Relaxed point defects in GaAl3As4 (P-43m)

Each is one defect in a periodic cell, named by the atoms that it adds and removes. Nearby atoms may have rearranged, and its site needn't be the most stable one. Unless it was free, the lattice is the bulk crystal's, which may come from another functional.

One Ga vacancy (Al24As32Ga7, net moment 1.5 μB), relaxed in r2SCAN:
63
Lattice="11.353 0 0 0 11.353 0 11.353 11.353 11.353" pbc="T T T"
Ga 5.674 0 0
Al 2.801 2.803 0.013
Ga 5.674 5.677 0
Ga 11.351 5.677 0
Al 8.548 8.55 0.013
As 7.1 1.42 1.42
As 12.71 1.359 1.359
As 4.247 4.249 1.421
As 9.93 4.251 1.42
As 7.101 7.104 1.422
As 12.771 7.102 1.42
As 4.248 9.933 1.42
As 9.992 9.995 1.358
Al 5.674 2.833 2.833
Al 11.364 2.803 2.803
Al 8.518 5.676 2.833
Al 14.184 5.677 2.833
Al 5.674 8.52 2.833
Al 11.338 8.55 2.803
Al 8.548 11.34 2.803
Al 14.154 11.366 2.803
As 12.772 4.249 4.249
As 9.929 7.104 4.25
As 7.101 9.931 4.249
As 15.6 12.774 4.249
As 7.095 4.256 4.256
As 15.606 7.097 4.256
As 12.771 9.933 4.251
As 9.93 12.773 4.251
Ga 11.351 5.677 5.677
Ga 17.027 5.677 5.677
Al 8.518 8.52 5.677
Al 14.184 8.52 5.676
Ga 11.351 11.353 5.677
Ga 17.027 11.353 5.677
Al 8.518 14.186 5.676
Al 14.184 14.186 5.677
As 12.772 7.104 7.104
As 18.448 7.097 7.097
As 9.93 9.933 7.102
As 15.6 9.932 7.104
As 12.771 12.773 7.102
As 18.454 12.775 7.104
As 9.929 15.603 7.104
As 15.606 15.609 7.097
Al 11.364 8.55 8.55
Al 17.027 8.52 8.52
Al 14.154 11.34 8.55
Al 19.901 11.366 8.55
Al 17.027 14.186 8.52
Al 14.184 17.029 8.52
Al 19.871 17.03 8.52
Al 11.338 14.156 8.55
As 18.453 9.933 9.933
As 15.602 12.773 9.933
As 12.771 15.604 9.933
As 18.454 15.603 9.931
As 15.6 18.457 9.932
As 21.283 18.455 9.933
As 12.71 9.994 9.994
As 21.346 12.711 9.995
Al 19.901 14.156 11.34
Al 14.154 19.903 11.34
